Relaxed surfaces of CdGaAsS (R3m)

Miller indices refer to the conventional cell with roughly a = 4.1 Å, c = 20.3 Å. A slab's termination, or an adsorbate's site, needn't be the most stable one. Unless it was free, the lattice is the bulk crystal's, which may come from another functional.

A (11-20) slab (7 As, 7 Cd, 7 Ga and 7 S atoms), relaxed in r2SCAN:
28
Lattice="7.0144 0 0 2.3381 6.7372 0 0 0 26.5293" pbc="T T F"
S 4.695 1.078 7.026
As 2.242 3.984 6.972
Cd 9.129 6.489 7.565
Ga 4.387 3.208 7.693
Cd 3.556 0.06 9.078
Ga 1.266 3.377 9.139
S 1.211 1.037 9.209
As 5.94 4.184 9.256
S 4.716 1.057 11.196
As 2.377 4.135 11.227
Cd 0.048 0.013 11.256
Ga 4.725 3.395 11.268
Cd 3.584 0.047 13.265
S 1.225 1.043 13.265
Ga 1.231 3.375 13.265
As 5.913 4.165 13.265
Cd 0.048 0.013 15.274
S 4.716 1.057 15.334
Ga 4.725 3.395 15.261
As 2.377 4.135 15.303
S 1.211 1.037 17.321
As 5.94 4.184 17.273
Ga 1.266 3.377 17.39
Cd 3.556 0.06 17.451
Ga 4.387 3.208 18.836
Cd 9.129 6.489 18.965
S 4.695 1.078 19.503
As 2.242 3.984 19.557

A (01-18) slab (7 As, 7 Cd, 7 Ga and 7 S atoms), relaxed in r2SCAN with the first 12 atoms held:
28
Lattice="4.0498 0 0 0 11.5265 0 0 0 26.9006" pbc="T T F"
As 0 4.587 11.29
Ga 2.025 3.19 11.352
Cd 2.025 8.958 11.357
S 0 10.509 11.511
As 2.025 1.741 13.34
Ga 0 0.345 13.402
Cd 0 6.112 13.407
S 2.025 7.663 13.561
As 0 10.422 15.39
Cd 2.025 3.266 15.457
Ga 2.025 9.026 15.452
S 0 4.818 15.611
As 0 10.372 6.957
S 0 4.899 7.24
Ga 2.025 9.252 7.68
Cd 2.025 3.621 7.811
Cd 0 0.178 9.208
Ga 0 6.05 9.28
As 2.025 7.419 9.266
S 2.025 1.789 9.46
As 2.025 7.58 17.429
Ga 0 6.2 17.527
S 2.025 1.907 17.642
Cd 0 0.27 17.663
Ga 2.025 3.732 18.977
Cd 2.025 9.407 19.274
As 0 4.884 19.628
S 0 10.678 19.91

A (01-15) slab (6 As, 6 Cd, 6 Ga and 6 S atoms), relaxed in r2SCAN with the first 10 atoms held:
24
Lattice="4.0498 0 0 2.0249 8.9195 0 0 0 29.3358" pbc="T T F"
Cd 4.05 4.036 11.549
As 4.05 8.686 12.488
Ga 2.025 7.341 12.869
S 4.05 3.282 13.991
Cd 2.025 1.737 14.198
As 2.025 6.387 15.137
Ga 4.05 5.042 15.518
S 2.025 0.984 16.64
Cd 2.025 8.358 16.848
As 4.05 4.089 17.786
As 2.025 4.386 7.104
Ga 4.05 3.477 8.026
S 4.05 7.95 8.548
Cd 2.025 6.439 8.766
As 4.05 1.992 9.953
Ga 2.025 0.613 10.124
S 2.025 5.601 11.355
Ga 2.025 2.752 18.091
S 2.025 7.515 19.326
Cd 4.05 5.916 19.671
Ga 4.05 0.532 20.427
As 2.025 1.815 20.473
Cd 2.025 4.048 21.821
S 4.05 5.399 22.161
